Relaxed structures from a DFT study of Ti on Ru's site at the coherent twin boundary on (111) in Ru (Fm-3m)

They can include metastable forms and reference structures, such as a clean host or a free molecule. Learned potentials proposed many of the starting structures, and made any amorphous part.

A guest at one site (Ru191Ti), relaxed in r2SCAN:
192
Lattice="8.0305 -4.6364 0 0 9.2729 0 0 0 34.8831" pbc="T T T"
Ru 4.015 -2.318 0.041
Ru 6.678 -2.294 0.041
Ti 0 0 0.041
Ru 2.705 0 0.041
Ru 5.354 0 0.041
Ru 1.352 2.342 0.041
Ru 4.015 2.318 0.041
Ru 6.678 2.294 0.041
Ru 0 4.636 0.041
Ru 2.677 4.636 0.041
Ru 5.326 4.636 0.041
Ru 1.352 6.931 0.041
Ru 5.369 -3.1 2.222
Ru 4.009 -0.778 2.236
Ru 6.7 -0.776 2.236
Ru 2.661 1.536 2.222
Ru 5.352 1.553 2.236
Ru 1.331 3.861 2.236
Ru 4.022 3.859 2.236
Ru 0 6.2 2.222
Ru 2.678 6.19 2.236
Ru 1.354 -0.782 2.26
Ru 0 1.563 2.26
Ru 6.677 3.855 2.26
Ru 6.698 -3.867 4.405
Ru 2.681 -1.548 4.4
Ru 5.353 -1.542 4.405
Ru 1.333 0.769 4.405
Ru 4.018 0.772 4.405
Ru 6.69 0.77 4.405
Ru 0 3.096 4.4
Ru 2.678 3.094 4.405
Ru 5.349 3.088 4.4
Ru 1.341 5.407 4.405
Ru 4.012 5.408 4.405
Ru 0 7.734 4.405
Ru 4.015 -2.318 6.625
Ru 6.69 -2.318 6.632
Ru 0 0 6.632
Ru 2.678 0.001 6.632
Ru 5.354 0 6.619
Ru 1.34 2.319 6.632
Ru 4.016 2.319 6.625
Ru 6.693 2.316 6.632
Ru 0 4.636 6.625
Ru 2.677 4.636 6.619
Ru 5.352 4.638 6.632
Ru 1.338 6.953 6.632
Ru 5.354 -3.091 8.767
Ru 1.339 -0.773 8.767
Ru 4.016 -0.773 8.764
Ru 6.692 -0.772 8.764
Ru 0 1.546 8.767
Ru 2.677 1.546 8.767
Ru 5.353 1.545 8.764
Ru 1.339 3.864 8.764
Ru 4.015 3.864 8.764
Ru 6.692 3.864 8.767
Ru 0 6.182 8.767
Ru 2.677 6.181 8.764
Ru 4.014 -2.317 10.902
Ru 6.692 -2.318 10.902
Ru 0 0 10.904
Ru 2.677 0 10.902
Ru 5.354 0 10.9
Ru 1.338 2.319 10.902
Ru 4.017 2.319 10.902
Ru 6.692 2.318 10.902
Ru 0 4.635 10.902
Ru 2.677 4.636 10.9
Ru 5.353 4.636 10.902
Ru 1.339 6.955 10.902
Ru 6.692 -3.864 13.127
Ru 2.677 -1.545 13.128
Ru 5.353 -1.545 13.127
Ru 1.338 0.773 13.127
Ru 4.016 0.773 13.127
Ru 6.692 0.772 13.127
Ru 0 3.091 13.128
Ru 2.678 3.091 13.127
Ru 5.354 3.091 13.128
Ru 1.338 5.409 13.127
Ru 4.015 5.41 13.127
Ru 0 7.727 13.127
Ru 5.353 -3.091 15.292
Ru 1.338 -0.773 15.293
Ru 4.015 -0.773 15.292
Ru 6.692 -0.773 15.292
Ru 0 1.545 15.293
Ru 2.677 1.546 15.292
Ru 5.354 1.545 15.292
Ru 1.338 3.864 15.292
Ru 4.015 3.864 15.292
Ru 6.692 3.864 15.293
Ru 0 6.182 15.292
Ru 2.677 6.182 15.292
Ru 4.015 -2.318 17.482
Ru 6.692 -2.318 17.482
Ru 0 0 17.482
Ru 2.677 0 17.482
Ru 5.354 0 17.482
Ru 1.338 2.318 17.482
Ru 4.015 2.318 17.482
Ru 6.692 2.318 17.482
Ru 0 4.636 17.482
Ru 2.677 4.636 17.482
Ru 5.354 4.636 17.482
Ru 1.338 6.955 17.482
Ru 6.692 -3.864 19.672
Ru 2.677 -1.546 19.673
Ru 5.354 -1.545 19.673
Ru 1.338 0.773 19.672
Ru 4.015 0.773 19.673
Ru 6.692 0.773 19.673
Ru 0 3.091 19.673
Ru 2.677 3.091 19.673
Ru 5.353 3.091 19.673
Ru 1.338 5.409 19.673
Ru 4.015 5.409 19.673
Ru 0 7.727 19.672
Ru 5.354 -3.091 21.837
Ru 1.338 -0.773 21.838
Ru 4.016 -0.773 21.838
Ru 6.692 -0.772 21.838
Ru 0 1.546 21.838
Ru 2.677 1.545 21.837
Ru 5.353 1.545 21.838
Ru 1.338 3.864 21.838
Ru 4.015 3.863 21.838
Ru 6.692 3.864 21.838
Ru 0 6.182 21.837
Ru 2.678 6.182 21.838
Ru 4.017 -2.319 24.063
Ru 6.692 -2.318 24.062
Ru 0 0 24.061
Ru 2.677 0 24.062
Ru 5.354 0 24.065
Ru 1.339 2.318 24.062
Ru 4.014 2.317 24.063
Ru 6.692 2.318 24.062
Ru 0 4.638 24.063
Ru 2.677 4.636 24.065
Ru 5.353 4.637 24.062
Ru 1.338 6.954 24.062
Ru 6.692 -3.864 26.198
Ru 2.677 -1.546 26.198
Ru 5.353 -1.545 26.201
Ru 1.339 0.773 26.198
Ru 4.016 0.773 26.201
Ru 6.692 0.772 26.201
Ru 0 3.091 26.198
Ru 2.677 3.092 26.201
Ru 5.354 3.091 26.198
Ru 1.339 5.409 26.201
Ru 4.015 5.409 26.201
Ru 0 7.727 26.198
Ru 4.016 -2.319 28.34
Ru 6.693 -2.316 28.333
Ru 0 0 28.333
Ru 2.678 -0.001 28.333
Ru 5.354 0 28.346
Ru 1.338 2.32 28.333
Ru 4.015 2.318 28.34
Ru 6.69 2.318 28.333
Ru 0 4.637 28.34
Ru 2.677 4.636 28.346
Ru 5.352 4.635 28.333
Ru 1.34 6.954 28.333
Ru 5.349 -3.088 30.565
Ru 1.333 -0.769 30.559
Ru 4.018 -0.772 30.56
Ru 6.69 -0.77 30.56
Ru 0 1.539 30.559
Ru 2.681 1.548 30.565
Ru 5.353 1.542 30.56
Ru 1.341 3.866 30.56
Ru 4.012 3.864 30.56
Ru 6.698 3.867 30.559
Ru 0 6.177 30.565
Ru 2.678 6.179 30.56
Ru 6.677 -3.855 32.705
Ru 5.352 -1.553 32.729
Ru 2.661 -1.536 32.743
Ru 1.354 0.782 32.705
Ru 4.009 0.778 32.729
Ru 6.7 0.776 32.729
Ru 0 3.073 32.743
Ru 2.678 3.083 32.729
Ru 5.369 3.1 32.743
Ru 1.331 5.412 32.729
Ru 4.022 5.414 32.729
Ru 0 7.71 32.705
